Relaxed surfaces of Na4Al3HSi3O13 (R3c)

Miller indices refer to the conventional cell with roughly a = 12.5 Å, c = 15.2 Å. A slab's termination, or an adsorbate's site, needn't be the most stable one. Unless it was free, the lattice is the bulk crystal's, which may come from another functional.

A (11-20) slab (12 Al, 4 H, 16 Na, 52 O and 12 Si atoms), relaxed in r2SCAN with the first 42 atoms held:
96
Lattice="8.7213 0 0 -0.1075 12.2952 0 0 0 27.2007" pbc="T T F"
O 6.935 0.043 10.906
O 6.809 3.538 10.966
O 2.438 6.249 10.964
Na 2.66 1.78 11.587
Na 6.973 7.923 11.592
O 0.584 7.9 11.847
O -0.071 10.688 11.817
O 4.267 11.429 11.803
O 4.981 1.89 11.863
O 4.438 4.473 11.884
O 0.069 5.331 11.875
Al 1.205 9.517 12.047
Al 5.653 0.291 12.066
Si 5.62 3.37 12.062
Si 1.25 6.432 12.058
O 6.259 3.571 13.542
O 1.909 6.245 13.533
Na 0.016 0.023 13.6
O 1.408 2.01 13.6
H 1.962 2.801 13.6
Na 8.532 3.776 13.605
Na 4.323 6.171 13.6
O 5.715 8.158 13.6
H 6.269 8.949 13.6
Na 4.117 9.923 13.596
O 6.323 0.098 13.667
O 1.845 9.719 13.658
Si 5.664 0.284 15.142
Al 1.239 6.438 15.135
Si 1.205 9.518 15.139
Al 5.619 3.37 15.154
O 0.566 8.038 15.338
O 0.024 10.621 15.316
O 4.376 11.478 15.325
O 4.998 1.752 15.354
O 4.343 4.54 15.383
O -0.04 5.281 15.398
Na 2.666 1.775 15.609
Na 6.966 7.927 15.613
O 6.852 0.101 16.236
O 2.394 9.686 16.235
O 2.52 6.191 16.295
H 6.088 1.93 6.67
Na 7.72 4.328 6.996
Na 4.358 4.081 7.247
O 6.189 2.663 7.281
O 2.062 3.828 7.434
O 6.201 5.861 7.365
O 0.755 1.901 8.835
Si 1.389 3.467 8.798
Si 5.687 6.309 8.768
O 5.097 7.897 8.788
O 0.037 4.339 9.132
Al 1.189 0.346 9.199
Na 7.048 2.043 9.222
O 4.33 5.493 9.184
Al 5.498 9.45 9.213
O 4.298 10.633 9.211
O -0.097 11.432 9.219
Na 2.834 7.645 9.301
O 6.766 6.253 10.021
O 2.598 0.024 10.077
O 2.401 3.51 10.11
O 6.871 9.74 10.147
Al 3.423 4.866 10.509
Al 7.807 4.903 10.463
Si 3.388 11.027 10.5
Si 7.741 11.065 10.532
O 2.484 9.736 10.863
O 6.899 3.588 16.337
Si 3.434 4.918 16.669
Si 7.802 4.879 16.701
Al 7.73 11.014 16.692
Al 3.392 11.05 16.738
O 2.564 3.593 17.054
O 6.905 6.172 17.124
O 6.708 9.657 17.09
O 2.46 0.106 17.18
Na 7.248 1.498 17.9
Al 1.191 3.302 17.987
O -0.009 4.486 17.989
O 4.318 5.285 17.982
Al 5.496 6.494 18.002
Na 2.634 8.191 17.979
O -0.085 11.64 18.017
O 4.344 10.487 18.069
Si 1.381 0.161 18.432
O 0.79 1.75 18.413
O 5.062 8.049 18.366
Si 5.696 9.614 18.403
O 6.369 9.976 19.766
O 1.787 12.009 19.836
O 1.775 8.81 19.919
Na -0.057 10.229 19.954
Na 3.306 10.476 20.205
H 1.673 8.078 20.531

A (11-20) slab with OH added as an adsorbate (12 Al, 5 H, 16 Na, 53 O and 12 Si atoms, net moment 1 μB), relaxed in r2SCAN with the first 54 atoms held:
98
Lattice="8.7213 0 0 -0.1075 12.2952 0 0 0 27.2007" pbc="T T F"
H 6.088 1.93 5.42
Na 7.72 4.328 5.746
O 6.189 2.663 6.031
Na 4.358 4.081 5.997
O 6.201 5.861 6.115
O 2.062 3.828 6.184
Si 1.389 3.467 7.548
Si 5.687 6.309 7.518
O 5.097 7.897 7.538
O 0.755 1.901 7.585
Al 1.189 0.346 7.949
O 0.037 4.339 7.882
O 4.33 5.493 7.934
Na 7.048 2.043 7.972
Al 5.498 9.45 7.963
O 4.298 10.633 7.961
O -0.097 11.432 7.969
Na 2.834 7.645 8.051
O 2.598 0.024 8.827
O 6.766 6.253 8.771
O 2.401 3.51 8.86
O 6.871 9.74 8.897
Al 7.807 4.903 9.213
Al 3.423 4.866 9.259
Si 3.388 11.027 9.25
Si 7.741 11.065 9.282
O 2.484 9.736 9.613
O 6.935 0.043 9.656
O 6.809 3.538 9.716
O 2.438 6.249 9.714
Na 2.66 1.78 10.337
Na 6.973 7.923 10.342
O 4.981 1.89 10.613
O 4.438 4.473 10.634
O 0.069 5.331 10.625
O 0.584 7.9 10.597
O -0.071 10.688 10.567
O 4.267 11.429 10.553
Al 5.653 0.291 10.816
Si 5.62 3.37 10.812
Si 1.25 6.432 10.808
Al 1.205 9.517 10.797
O 6.259 3.571 12.292
O 1.909 6.245 12.283
Na 4.117 9.923 12.346
Na 0.016 0.023 12.35
O 6.323 0.098 12.417
O 1.408 2.01 12.35
H 1.962 2.801 12.35
Na 8.532 3.776 12.355
Na 4.323 6.171 12.35
O 5.715 8.158 12.35
H 6.269 8.949 12.35
O 1.845 9.719 12.408
Si 5.647 0.297 13.888
Al 5.609 3.363 13.888
Al 1.298 6.44 13.911
Si 1.186 9.507 13.88
O 4.958 1.756 14.066
O 0.56 8.02 14.052
O -0.001 10.608 14.063
O 4.37 11.477 14.067
O 4.39 4.589 14.165
O 0.089 5.217 14.217
Na 2.663 1.751 14.439
Na 7.059 7.957 14.367
O 6.835 0.122 14.983
O 6.927 3.554 15.007
O 2.368 9.677 14.965
O 2.599 6.273 15.081
Si 3.437 4.919 15.443
Al 3.413 10.988 15.444
Al 7.748 11.068 15.448
Si 7.907 4.758 15.481
O 2.529 3.637 15.79
O 7.035 6.097 15.901
O 2.573 0.038 16.022
O 6.853 9.662 15.978
Na 7.596 1.824 16.405
Al 5.611 6.402 16.746
Na 2.778 8.24 16.738
O 4.362 10.32 16.712
O 8.679 4.197 16.765
O 4.356 5.283 16.756
O -0.035 11.719 16.759
Si 1.444 0.192 17.184
Al 1.48 3.453 17.211
O 5.242 7.966 17.203
Si 5.729 9.559 17.172
O 1.051 1.753 17.313
H 3.065 4.482 18.529
O 1.841 9.582 18.473
O 2.183 4.124 18.629
O 6.171 10.117 18.583
O 1.808 11.894 18.645
Na 8.377 10.458 18.659
Na 3.917 11.005 18.834
H 1.894 9.486 19.433

A (11-20) slab (12 Al, 4 H, 16 Na, 52 O and 12 Si atoms), relaxed in r2SCAN with the first 54 atoms held:
96
Lattice="8.7213 0 0 -0.1075 12.2952 0 0 0 27.2007" pbc="T T F"
H 6.088 1.93 5.42
Na 7.72 4.328 5.746
O 6.189 2.663 6.031
Na 4.358 4.081 5.997
O 6.201 5.861 6.115
O 2.062 3.828 6.184
Si 1.389 3.467 7.548
Si 5.687 6.309 7.518
O 5.097 7.897 7.538
O 0.755 1.901 7.585
Al 1.189 0.346 7.949
O 0.037 4.339 7.882
O 4.33 5.493 7.934
Na 7.048 2.043 7.972
Al 5.498 9.45 7.963
O 4.298 10.633 7.961
O -0.097 11.432 7.969
Na 2.834 7.645 8.051
O 2.598 0.024 8.827
O 6.766 6.253 8.771
O 2.401 3.51 8.86
O 6.871 9.74 8.897
Al 7.807 4.903 9.213
Al 3.423 4.866 9.259
Si 3.388 11.027 9.25
Si 7.741 11.065 9.282
O 2.484 9.736 9.613
O 6.935 0.043 9.656
O 6.809 3.538 9.716
O 2.438 6.249 9.714
Na 2.66 1.78 10.337
Na 6.973 7.923 10.342
O 4.981 1.89 10.613
O 4.438 4.473 10.634
O 0.069 5.331 10.625
O 0.584 7.9 10.597
O -0.071 10.688 10.567
O 4.267 11.429 10.553
Al 5.653 0.291 10.816
Si 5.62 3.37 10.812
Si 1.25 6.432 10.808
Al 1.205 9.517 10.797
O 6.259 3.571 12.292
O 1.909 6.245 12.283
Na 4.117 9.923 12.346
Na 0.016 0.023 12.35
O 6.323 0.098 12.417
O 1.408 2.01 12.35
H 1.962 2.801 12.35
Na 8.532 3.776 12.355
Na 4.323 6.171 12.35
O 5.715 8.158 12.35
H 6.269 8.949 12.35
O 1.845 9.719 12.408
Si 5.638 0.296 13.887
Al 5.656 3.366 13.905
Al 1.27 6.458 13.892
Si 1.205 9.532 13.896
O 4.988 1.777 14.069
O 0.577 8.04 14.075
O 0.002 10.614 14.054
O 4.313 11.537 14.091
O 4.446 4.609 14.16
O 0.009 5.269 14.172
Na 2.735 1.548 14.276
Na 7.041 7.996 14.35
O 6.827 0.116 14.961
O 2.392 9.704 14.975
O 6.95 3.559 15.084
O 2.553 6.2 15.059
Si 3.472 4.918 15.413
Al 7.714 11.038 15.432
Si 7.841 4.861 15.46
Al 3.389 11.044 15.522
O 2.608 3.568 15.731
O 6.704 9.677 15.832
O 6.936 6.15 15.879
O 2.461 0.087 15.975
Na 7.293 1.528 16.624
Al 1.251 3.287 16.695
O 0.038 4.46 16.74
Al 5.515 6.469 16.74
Na 2.661 8.16 16.707
O 4.324 5.269 16.755
O 4.347 10.464 16.833
O 8.609 11.685 16.752
O 5.083 8.03 17.09
Si 1.368 0.159 17.211
O 0.836 1.759 17.199
Si 5.705 9.594 17.153
O 6.384 9.942 18.516
O 1.769 8.779 18.631
O 1.742 11.956 18.608
Na -0.055 10.212 18.699
Na 3.283 10.438 18.962
H 1.645 8.032 19.22

A (11-20) slab (12 Al, 4 H, 16 Na, 52 O and 12 Si atoms), relaxed in HSE06+D4 with the first 54 atoms held:
96
Lattice="8.7213 0 0 -0.1075 12.2952 0 0 0 27.2007" pbc="T T F"
H 6.088 1.93 5.42
Na 7.72 4.328 5.746
O 6.189 2.663 6.031
Na 4.358 4.081 5.997
O 6.201 5.861 6.115
O 2.062 3.828 6.184
Si 1.389 3.467 7.548
Si 5.687 6.309 7.518
O 5.097 7.897 7.538
O 0.755 1.901 7.585
Al 1.189 0.346 7.949
O 0.037 4.339 7.882
O 4.33 5.493 7.934
Na 7.048 2.043 7.972
Al 5.498 9.45 7.963
O 4.298 10.633 7.961
O -0.097 11.432 7.969
Na 2.834 7.645 8.051
O 2.598 0.024 8.827
O 6.766 6.253 8.771
O 2.401 3.51 8.86
O 6.871 9.74 8.897
Al 7.807 4.903 9.213
Al 3.423 4.866 9.259
Si 3.388 11.027 9.25
Si 7.741 11.065 9.282
O 2.484 9.736 9.613
O 6.935 0.043 9.656
O 6.809 3.538 9.716
O 2.438 6.249 9.714
Na 2.66 1.78 10.337
Na 6.973 7.923 10.342
O 4.981 1.89 10.613
O 4.438 4.473 10.634
O 0.069 5.331 10.625
O 0.584 7.9 10.597
O -0.071 10.688 10.567
O 4.267 11.429 10.553
Al 5.653 0.291 10.816
Si 5.62 3.37 10.812
Si 1.25 6.432 10.808
Al 1.205 9.517 10.797
O 6.259 3.571 12.292
O 1.909 6.245 12.283
Na 4.117 9.923 12.346
Na 0.016 0.023 12.35
O 6.323 0.098 12.417
O 1.408 2.01 12.35
H 1.962 2.801 12.35
Na 8.532 3.776 12.355
Na 4.323 6.171 12.35
O 5.715 8.158 12.35
H 6.269 8.949 12.35
O 1.845 9.719 12.408
Si 5.634 0.297 13.88
Al 5.65 3.364 13.899
Al 1.261 6.457 13.884
Si 1.205 9.531 13.892
O 0.004 10.612 14.039
O 4.986 1.776 14.065
O 4.438 4.603 14.148
O 0.58 8.041 14.075
O 4.308 11.542 14.076
O -0.007 5.278 14.158
Na 2.734 1.538 14.254
Na 7.042 7.988 14.333
O 6.824 0.117 14.95
O 2.54 6.184 15.047
O 2.392 9.702 14.967
O 6.943 3.562 15.072
Si 3.458 4.904 15.395
Si 7.831 4.864 15.445
Al 7.705 11.034 15.405
Al 3.383 11.047 15.503
O 2.597 3.556 15.708
O 6.686 9.678 15.782
O 2.443 0.081 15.941
O 6.925 6.147 15.868
Na 7.261 1.531 16.605
Al 1.234 3.276 16.659
O 0.038 4.462 16.715
O 4.313 5.258 16.734
Al 5.489 6.469 16.694
Na 2.61 8.125 16.674
O 8.603 11.656 16.73
O 4.355 10.496 16.812
O 5.035 8.033 16.982
O 0.803 1.747 17.136
Si 5.687 9.581 17.097
Si 1.35 0.154 17.172
O 6.379 9.867 18.465
O 1.747 8.76 18.597
O 1.732 11.975 18.573
Na -0.081 10.175 18.657
Na 3.246 10.437 18.918
H 1.645 8.032 19.209

A (11-20) slab with OH added as an adsorbate (12 Al, 5 H, 16 Na, 53 O and 12 Si atoms, net moment 1 μB), relaxed in HSE06+D4 with the first 54 atoms held:
98
Lattice="8.7213 0 0 -0.1075 12.2952 0 0 0 27.2007" pbc="T T F"
H 6.088 1.93 5.42
Na 7.72 4.328 5.746
O 6.189 2.663 6.031
Na 4.358 4.081 5.997
O 6.201 5.861 6.115
O 2.062 3.828 6.184
Si 1.389 3.467 7.548
Si 5.687 6.309 7.518
O 5.097 7.897 7.538
O 0.755 1.901 7.585
Al 1.189 0.346 7.949
O 0.037 4.339 7.882
O 4.33 5.493 7.934
Na 7.048 2.043 7.972
Al 5.498 9.45 7.963
O 4.298 10.633 7.961
O -0.097 11.432 7.969
Na 2.834 7.645 8.051
O 2.598 0.024 8.827
O 6.766 6.253 8.771
O 2.401 3.51 8.86
O 6.871 9.74 8.897
Al 7.807 4.903 9.213
Al 3.423 4.866 9.259
Si 3.388 11.027 9.25
Si 7.741 11.065 9.282
O 2.484 9.736 9.613
O 6.935 0.043 9.656
O 6.809 3.538 9.716
O 2.438 6.249 9.714
Na 2.66 1.78 10.337
Na 6.973 7.923 10.342
O 4.981 1.89 10.613
O 4.438 4.473 10.634
O 0.069 5.331 10.625
O 0.584 7.9 10.597
O -0.071 10.688 10.567
O 4.267 11.429 10.553
Al 5.653 0.291 10.816
Si 5.62 3.37 10.812
Si 1.25 6.432 10.808
Al 1.205 9.517 10.797
O 6.259 3.571 12.292
O 1.909 6.245 12.283
Na 4.117 9.923 12.346
Na 0.016 0.023 12.35
O 6.323 0.098 12.417
O 1.408 2.01 12.35
H 1.962 2.801 12.35
Na 8.532 3.776 12.355
Na 4.323 6.171 12.35
O 5.715 8.158 12.35
H 6.269 8.949 12.35
O 1.845 9.719 12.408
Si 5.641 0.297 13.881
Al 5.607 3.363 13.883
Al 1.292 6.44 13.903
Si 1.18 9.505 13.872
O 0.558 8.019 14.047
O -0.007 10.602 14.046
O 4.359 11.484 14.046
O 4.96 1.756 14.065
O 4.387 4.586 14.151
O 0.077 5.225 14.202
Na 7.059 7.943 14.343
Na 2.66 1.749 14.417
O 6.824 0.111 14.976
O 6.926 3.556 14.996
O 2.361 9.676 14.955
O 2.593 6.265 15.066
Si 3.427 4.912 15.422
Al 3.402 10.991 15.417
Al 7.738 11.057 15.424
Si 7.9 4.764 15.466
O 2.519 3.631 15.76
O 7.019 6.096 15.879
O 6.838 9.652 15.94
O 2.559 0.038 15.985
Na 7.565 1.82 16.378
O 8.678 4.214 16.746
O 4.347 5.274 16.733
Al 5.59 6.401 16.709
Na 2.751 8.254 16.728
O 4.358 10.331 16.679
O -0.041 11.693 16.733
Si 1.429 0.186 17.141
O 5.217 7.966 17.149
Si 5.714 9.553 17.129
O 1.02 1.743 17.249
Al 1.466 3.436 17.173
O 1.824 9.631 18.442
H 3.046 4.466 18.49
O 6.159 10.101 18.54
O 2.183 4.073 18.598
Na 8.35 10.451 18.631
O 1.813 11.898 18.603
Na 3.941 11.047 18.791
H 1.902 9.545 19.398

A (12-32) slab (18 Al, 6 H, 24 Na, 78 O and 18 Si atoms), relaxed in r2SCAN with the first 72 atoms held:
144
Lattice="12.2957 0 0 -0.0763 15.1366 0 0 0 26.391" pbc="T T F"
O 11.277 6.466 9.926
O 4.349 14.032 9.947
O 4.32 6.463 10.063
O 11.287 14.038 10.058
O 1.732 6.78 10.476
O 1.556 14.371 10.48
Na 1.638 2.384 10.741
Na 1.604 9.945 10.739
Na 9.773 4.907 10.826
Na 9.734 12.468 10.831
O 9.55 1.756 10.937
O 6.075 9.331 10.948
O 6.054 1.762 11.049
Na 6.018 5.003 10.97
Na 5.98 12.571 10.97
Al 0.127 6.994 11.131
Si 3.207 6.993 11.124
O 9.577 9.301 11.059
Si 0.082 14.574 11.136
Al 3.168 14.573 11.114
O 12.261 1.015 11.475
O 3.468 1.129 11.484
O 3.364 8.575 11.465
O 12.164 8.678 11.508
Na 7.79 0.611 11.983
Si 4.758 1.965 12.008
Al 10.898 1.957 12.026
O 4.387 3.549 12.002
O 11.325 3.65 12.045
Na 7.747 8.18 11.991
Al 4.712 9.534 12.02
Si 10.868 9.513 12.022
O 11.239 11.096 11.998
O 4.282 11.226 12.041
O 7.993 5.815 12.122
O 7.955 13.383 12.122
O 1.594 3.936 12.501
O 3.402 6.153 12.501
O 1.694 11.508 12.478
O 12.186 13.748 12.523
H 8.779 6.138 12.581
O 12.224 6.07 12.6
O 3.364 13.626 12.568
H 8.741 13.706 12.581
Si 0.12 4.485 12.913
Al 3.206 4.466 12.904
Si 3.168 12.047 12.896
Al 0.089 12.054 12.899
O 5.129 1.41 13.49
O 10.497 8.976 13.511
O 10.468 1.407 13.627
O 5.139 8.982 13.622
O 7.88 1.724 14.04
O 7.703 9.315 14.044
Na 7.752 4.889 14.303
Na 7.709 12.465 14.305
Na 3.587 7.412 14.395
Na 3.548 14.987 14.39
O 12.223 4.275 14.512
Na 12.128 7.515 14.534
O 3.326 11.836 14.501
Na 12.09 15.083 14.534
O 3.429 4.245 14.623
O 12.126 11.843 14.613
Al 6.275 1.938 14.695
Si 9.354 1.937 14.688
Si 6.23 9.519 14.7
Al 9.316 9.517 14.678
O 9.512 3.519 15.029
O 6.037 11.096 15.039
O 9.539 11.21 15.048
O 6.016 3.622 15.072
Na 4.38 1.302 6.449
O 5.137 3.312 6.445
O 8.079 12.03 6.739
O 7.6 4.413 6.899
Na 8.582 7.978 6.949
O 10.653 10.916 6.883
Si 6.012 4.217 7.365
Na 0.046 9.54 7.371
Si 9.608 11.945 7.376
O 4.263 13.65 7.354
O 5.507 5.808 7.484
O 0.008 7.106 7.542
O 0.342 14.878 7.539
Na 8.191 14.892 7.489
Na 0.296 1.9 7.632
O 9.975 13.481 7.717
Al 8.981 4.626 7.815
O 9.747 6.138 7.79
Na 3.801 11.398 7.909
Na 2.05 13.788 8.18
Al 7.251 12.032 8.257
O 5.393 0.766 8.368
O 10.429 1.053 8.441
H 2.568 3.27 8.352
Si 10.999 7.069 8.419
Al 11.203 14.584 8.361
O 5.107 8.604 8.462
O 10.315 8.559 8.467
Si 5.114 14.286 8.534
O 1.654 3.324 8.649
Na 1.234 5.508 8.552
Al 4.91 6.925 8.551
O 1.715 10.852 8.566
H 0.993 11.487 8.624
O 6.636 13.596 8.716
O 7.914 1.476 8.929
O 9.615 3.523 8.946
O 6.103 3.671 8.939
O 7.669 8.863 8.928
O 6.012 10.983 8.879
O 8.902 11.331 8.962
Si 9.407 1.918 9.321
Al 6.279 1.956 9.306
Si 6.207 9.434 9.327
Al 9.236 9.565 9.368
O 7.942 6.811 15.026
Al 10.765 4.613 15.333
O 1.826 0.561 15.524
O 1.69 8.28 15.505
Al 4.667 11.933 15.465
O 10.422 13.591 15.596
Si 10.882 11.945 15.675
Si 4.679 4.367 15.753
O 5.209 5.944 15.863
O 5.968 0.77 16.025
Na 2.378 2.737 16.038
O 5.999 8.666 16.04
O 9.474 1.094 16.084
O 10.307 6.016 16.116
O 9.685 8.522 16.064
Al 6.558 6.994 16.226
Si 9.014 7.076 16.251
H 1.877 7.786 16.31
Na 0.701 10.198 16.252
O 5.044 13.388 16.325
Al 9.286 14.569 16.277
H 1.777 0.112 16.373
Si 6.203 14.452 16.393
O 7.676 13.926 16.556
O 4.153 3.628 17.03
O 11.366 11.512 17.091
O 7.908 6.867 17.429

A (12-32) slab (18 Al, 6 H, 24 Na, 78 O and 18 Si atoms), relaxed in r2SCAN with the first 41 atoms held:
144
Lattice="12.2957 0 0 -0.0763 15.1366 0 0 0 26.391" pbc="T T F"
O 7.908 6.867 6.454
O 11.366 11.512 6.792
O 4.153 3.628 6.853
O 7.676 13.926 7.327
H 1.777 0.112 7.51
Si 6.203 14.452 7.49
Si 9.014 7.076 7.632
H 1.877 7.786 7.572
Na 0.701 10.198 7.631
O 5.044 13.388 7.558
Al 9.286 14.569 7.606
Al 6.558 6.994 7.656
O 9.474 1.094 7.799
Na 2.378 2.737 7.845
O 10.307 6.016 7.767
O 9.685 8.522 7.818
O 5.999 8.666 7.842
O 5.968 0.77 7.858
O 5.209 5.944 8.02
Si 4.679 4.367 8.13
Si 10.882 11.945 8.207
O 10.422 13.591 8.287
O 1.826 0.561 8.359
O 1.69 8.28 8.378
Al 4.667 11.933 8.418
Al 10.765 4.613 8.55
O 6.016 3.622 8.81
O 6.037 11.096 8.844
O 9.539 11.21 8.835
O 9.512 3.519 8.854
O 7.942 6.811 8.856
Al 6.275 1.938 9.187
Si 9.354 1.937 9.195
Si 6.23 9.519 9.183
Al 9.316 9.517 9.204
O 3.429 4.245 9.26
Na 12.128 7.515 9.348
O 12.126 11.843 9.27
Na 12.09 15.083 9.348
O 12.223 4.275 9.37
O 3.326 11.836 9.382
Na 3.666 7.412 9.253
Na 3.409 0.152 9.73
O 7.881 1.674 9.813
Na 7.549 4.833 9.827
O 7.695 9.508 9.884
Na 7.868 11.912 10.038
O 10.441 1.408 10.274
O 5.182 9.01 10.321
O 5.196 1.378 10.43
O 10.431 8.986 10.452
Al 3.223 4.506 10.936
Si 0.145 4.516 10.982
Si 3.136 12.044 11.001
Al 0.071 12.066 10.962
O 3.389 13.628 11.24
H 8.722 13.804 11.183
O 12.114 6.09 11.265
O 3.42 6.207 11.327
O 1.609 4.034 11.424
O 1.68 11.532 11.441
O 12.168 13.76 11.372
H 8.562 6.078 11.46
O 7.974 13.466 11.689
O 11.343 3.648 11.798
Na 7.646 8.16 11.803
O 4.295 11.235 11.811
Si 4.75 1.967 11.885
Al 10.949 1.953 11.882
O 4.365 3.539 11.858
Al 4.672 9.527 11.908
Si 10.769 9.585 11.916
O 11.215 11.147 11.924
Na 7.821 0.712 12.045
O 7.905 5.67 12.036
O 3.439 1.106 12.308
O 0.023 1.029 12.408
O 3.327 8.584 12.477
O 12.001 8.71 12.518
Si 3.127 6.988 12.711
Na 5.981 12.786 12.666
Al 3.171 14.553 12.72
Al 0.007 7.011 12.758
O 9.394 9.511 12.807
Si 0.106 14.576 12.765
O 5.997 1.773 12.901
O 9.634 1.897 13.037
Na 5.95 4.781 12.967
Na 9.819 4.768 13.064
O 5.967 9.297 13.07
Na 9.772 12.585 13.113
Na 1.737 2.485 13.178
Na 1.566 9.98 13.183
O 1.645 6.774 13.326
O 1.591 14.327 13.374
O 4.191 6.367 13.806
O 4.415 13.971 13.76
O 11.296 14.097 13.845
O 11.193 6.408 13.98
Al 9.104 9.57 14.515
Al 6.243 1.916 14.64
Si 9.399 1.967 14.652
Si 6.122 9.348 14.688
O 7.9 1.449 14.935
O 6.007 3.608 15.004
O 7.612 8.842 15.049
O 8.821 11.333 14.996
H 0.916 11.651 14.979
O 6.618 13.538 15.044
O 9.556 3.554 15.101
O 5.904 10.875 15.213
Si 5.091 14.202 15.227
O 1.639 3.388 15.266
Na 1.182 5.574 15.318
Al 4.774 6.791 15.34
O 10.317 8.629 15.31
O 1.584 11.021 15.27
O 5.354 0.669 15.483
O 10.388 1.043 15.521
Si 10.948 7.115 15.453
O 5.028 8.458 15.493
H 2.535 3.362 15.618
Al 7.144 11.996 15.643
Al 11.215 14.605 15.56
Na 1.997 13.697 15.702
Na 3.723 11.322 15.944
Al 8.903 4.761 16.13
O 9.752 6.225 16.19
O 10.077 13.399 16.198
Na 0.291 1.945 16.277
O -0.014 7.241 16.29
O 0.371 14.917 16.343
Na -0.019 9.666 16.375
O 4.219 13.536 16.374
Na 8.18 14.805 16.351
O 5.148 5.628 16.462
Si 5.906 4.155 16.578
Si 9.5 11.938 16.556
O 7.472 4.557 16.965
O 10.36 10.784 17.172
O 7.982 12.198 17.154
Na 4.375 1.152 17.433
Na 9.3 8.766 17.389
O 5.214 3.117 17.519

A (12-32) slab with H2O added as an adsorbate (18 Al, 8 H, 24 Na, 79 O and 18 Si atoms), relaxed in r2SCAN with the first 41 atoms held:
147
Lattice="12.2957 0 0 -0.0763 15.1366 0 0 0 26.391" pbc="T T F"
O 7.908 6.867 6.454
O 11.366 11.512 6.792
O 4.153 3.628 6.853
O 7.676 13.926 7.327
H 1.777 0.112 7.51
Si 6.203 14.452 7.49
Si 9.014 7.076 7.632
H 1.877 7.786 7.572
Na 0.701 10.198 7.631
O 5.044 13.388 7.558
Al 9.286 14.569 7.606
Al 6.558 6.994 7.656
O 9.474 1.094 7.799
Na 2.378 2.737 7.845
O 10.307 6.016 7.767
O 9.685 8.522 7.818
O 5.999 8.666 7.842
O 5.968 0.77 7.858
O 5.209 5.944 8.02
Si 4.679 4.367 8.13
Si 10.882 11.945 8.207
O 10.422 13.591 8.287
O 1.826 0.561 8.359
O 1.69 8.28 8.378
Al 4.667 11.933 8.418
Al 10.765 4.613 8.55
O 6.016 3.622 8.81
O 6.037 11.096 8.844
O 9.539 11.21 8.835
O 9.512 3.519 8.854
O 7.942 6.811 8.856
Al 6.275 1.938 9.187
Si 9.354 1.937 9.195
Si 6.23 9.519 9.183
Al 9.316 9.517 9.204
O 3.429 4.245 9.26
Na 12.128 7.515 9.348
O 12.126 11.843 9.27
Na 12.09 15.083 9.348
O 12.223 4.275 9.37
O 3.326 11.836 9.382
Na 3.666 7.412 9.248
Na 3.413 0.176 9.74
O 7.882 1.675 9.812
Na 7.544 4.836 9.833
O 7.695 9.507 9.885
Na 7.864 11.911 10.029
O 10.438 1.409 10.278
O 5.173 9.011 10.31
O 10.434 8.986 10.448
O 5.226 1.377 10.457
Al 3.235 4.509 10.938
Si 0.147 4.517 10.981
Si 3.135 12.044 11.001
Al 0.073 12.059 10.96
H 8.686 13.847 11.129
O 3.374 13.631 11.241
O 12.109 6.09 11.264
O 3.423 6.212 11.32
O 1.615 4.041 11.415
O 1.681 11.528 11.442
O 12.168 13.753 11.373
H 8.589 6.054 11.472
O 7.965 13.485 11.659
O 11.35 3.646 11.802
Na 7.653 8.133 11.784
O 4.299 11.239 11.811
Si 4.75 1.967 11.905
Al 10.937 1.956 11.887
O 4.383 3.544 11.861
Al 4.674 9.526 11.898
Si 10.769 9.585 11.912
O 11.211 11.149 11.922
O 7.918 5.655 12.039
Na 7.791 0.725 12.061
O 3.407 1.124 12.271
O 0.005 1.022 12.41
O 3.326 8.59 12.473
O 12.005 8.715 12.511
Na 5.96 12.834 12.647
Si 3.13 6.993 12.704
Al 3.155 14.576 12.709
Al 0.009 7.016 12.753
O 9.394 9.508 12.801
Si 0.099 14.573 12.758
O 5.958 1.744 12.964
Na 5.971 4.756 13.003
O 5.979 9.257 13.039
O 9.63 1.896 13.054
Na 1.712 2.498 13.138
Na 9.834 4.771 13.08
Na 9.736 12.587 13.063
Na 1.568 9.971 13.182
O 1.647 6.782 13.316
O 1.579 14.339 13.385
O 4.41 14.042 13.748
O 4.191 6.369 13.8
O 11.286 14.086 13.841
O 11.194 6.426 13.979
Al 9.103 9.575 14.507
Al 6.243 1.883 14.709
Si 9.41 1.976 14.673
Si 6.126 9.339 14.654
O 7.924 1.429 14.977
O 6.048 3.59 15.031
O 7.612 8.84 15.039
O 8.813 11.342 14.978
H 0.868 11.624 14.979
O 6.633 13.545 14.972
O 9.562 3.562 15.114
O 5.899 10.872 15.141
O 1.618 3.419 15.177
Si 5.096 14.179 15.225
Na 1.195 5.597 15.307
Al 4.783 6.801 15.327
O 10.318 8.649 15.315
O 1.574 11.035 15.268
O 10.458 1.082 15.525
Si 10.962 7.137 15.452
O 5.019 8.474 15.472
Al 11.112 14.595 15.521
O 5.365 0.631 15.575
H 2.492 3.366 15.578
Al 7.112 12.002 15.599
Na 2.086 13.559 15.631
Na 3.74 11.187 15.95
Al 8.929 4.778 16.145
O 9.781 6.241 16.2
O 9.992 13.437 16.206
O 0.009 7.277 16.272
O 4.267 13.363 16.297
O 0.324 14.697 16.3
Na 0.412 2.021 16.402
O 5.196 5.65 16.44
Na -0.03 9.679 16.388
Si 9.45 11.949 16.541
Na 8.007 14.799 16.453
Si 5.941 4.171 16.596
O 7.503 4.586 16.984
H 0.944 0.032 17.054
O 7.926 12.186 17.127
O 10.34 10.822 17.165
Na 4.013 1.379 17.429
Na 9.272 8.785 17.382
O 5.243 3.156 17.546
O 1.816 0.932 17.806
H 1.663 0.764 18.738
